Relaxed crystal structures

Tm2MgSe4 (Fd-3m), relaxed in HSEsol:
{"group": "Fd-3m", "origin": 2, "cell": {"a": 11.409}, "sites": [["Tm", "16c", 0, 0, 0], ["Mg", "8b", 0.375, 0.375, 0.375], ["Se", "32e", 0.2445, 0.2445, 0.2445]]}

Mg2SiSe4 (Pnma), relaxed in HSEsol:
{"group": "Pnma", "cell": {"a": 13.293, "b": 7.769, "c": 6.202}, "sites": [["Mg", "4a", 0, 0, 0], ["Mg", "4c", 0.2315, 0.25, 0.5068], ["Si", "4c", 0.4109, 0.25, 0.0952], ["Se", "4c", 0.4073, 0.25, 0.7341], ["Se", "4c", 0.5677, 0.25, 0.2428], ["Se", "8d", 0.3321, 0.0213, 0.2515]]}

Ba2SiSe4 (P21/m), relaxed in HSEsol:
{"group": "P2_1/m", "cell": {"a": 6.87, "b": 6.978, "c": 9.118, "beta": 108.87}, "sites": [["Ba", "2e", 0.7114, 0.25, 0.0429], ["Ba", "2e", 0.7883, 0.25, 0.5769], ["Si", "2e", 0.2975, 0.25, 0.2129], ["Se", "2e", 0.1429, 0.25, 0.9525], ["Se", "2e", 0.0888, 0.25, 0.3605], ["Se", "4f", 0.5081, 0.9949, 0.2746]]}

Sr2SiSe4 (Pnma), relaxed in HSEsol:
{"group": "Pnma", "cell": {"a": 14.502, "b": 9.056, "c": 6.634}, "sites": [["Sr", "4a", 0, 0, 0], ["Sr", "4c", 0.2238, 0.25, 0.5297], ["Si", "4c", 0.4047, 0.25, 0.0968], ["Se", "4c", 0.4095, 0.25, 0.7576], ["Se", "4c", 0.5505, 0.25, 0.222], ["Se", "8d", 0.3292, 0.052, 0.2271]]}

Mg2SiSe4 (I-4), relaxed in HSEsol:
{"group": "I-4", "cell": {"a": 5.575, "c": 11.22}, "sites": [["Si", "2a", 0, 0, 0], ["Mg", "2b", 0, 0, 0.5], ["Mg", "2c", 0, 0.5, 0.25], ["Se", "8g", 0.247, 0.2031, 0.1259]]}

Ba2SiSe4 (Pnma), relaxed in HSEsol:
{"group": "Pnma", "cell": {"a": 9.177, "b": 6.996, "c": 12.695}, "sites": [["Ba", "4c", 0.6233, 0.25, 0.4222], ["Ba", "4c", 0.9817, 0.25, 0.6661], ["Si", "4c", 0.2289, 0.25, 0.4237], ["Se", "4c", 0.9858, 0.25, 0.4043], ["Se", "4c", 0.3137, 0.25, 0.5906], ["Se", "8d", 0.3255, 0.9873, 0.3519]]}

Sr2SiSe4 (P21), relaxed in HSEsol:
{"group": "P2_1", "cell": {"a": 6.819, "b": 7.025, "c": 8.411, "beta": 108.14}, "sites": [["Sr", "2a", 0.7188, 0.24, 0.051], ["Sr", "2a", 0.7621, 0.2303, 0.567], ["Si", "2a", 0.2754, 0.2718, 0.1996], ["Se", "2a", 0.1016, 0.3066, 0.9262], ["Se", "2a", 0.0817, 0.2964, 0.373], ["Se", "2a", 0.4715, 1.0062, 0.2538], ["Se", "2a", 0.5163, 0.5052, 0.2669]]}

Sr2SiSe4 (Ama2), relaxed in HSEsol:
{"group": "Ama2", "cell": {"a": 10.132, "b": 10.473, "c": 7.345}, "sites": [["Sr", "4a", 0, 0, 0], ["Sr", "4b", 0.25, 0.3103, 0.0589], ["Si", "4b", 0.25, 0.2278, 0.5417], ["Se", "4b", 0.25, 0.0751, 0.7629], ["Se", "4b", 0.25, 0.4195, 0.6877], ["Se", "8c", 0.0659, 0.2178, 0.3667]]}

Sr2SiSe4 (P21/c), relaxed in HSEsol:
{"group": "P2_1/c", "cell": {"a": 6.853, "b": 6.929, "c": 16.869, "beta": 108.09}, "sites": [["Sr", "4e", 0.7229, 0.2436, 0.7764], ["Sr", "4e", 0.764, 0.2562, 0.0339], ["Si", "4e", 0.2765, 0.2619, 0.8496], ["Se", "4e", 0.1032, 0.2862, 0.7129], ["Se", "4e", 0.0854, 0.2724, 0.937], ["Se", "4e", 0.4848, 0.0024, 0.8787], ["Se", "4e", 0.505, 0.5066, 0.8813]]}

Sr2SiSe4 (P21/c), relaxed in HSEsol:
{"group": "P2_1/n", "cell": {"a": 7.062, "b": 8.824, "c": 12.301, "beta": 95}, "sites": [["Sr", "4e", 0.2789, 0.3744, 0.5722], ["Sr", "4e", 0.2864, -0.002, 0.3282], ["Si", "4e", 0.2342, 0.7803, 0.5843], ["Se", "4e", 0.2765, 0.0293, 0.5741], ["Se", "4e", 0.0088, 0.7429, 0.6985], ["Se", "4e", 0.5145, 0.6681, 0.6398], ["Se", "4e", 0.1569, 0.668, 0.4206]]}
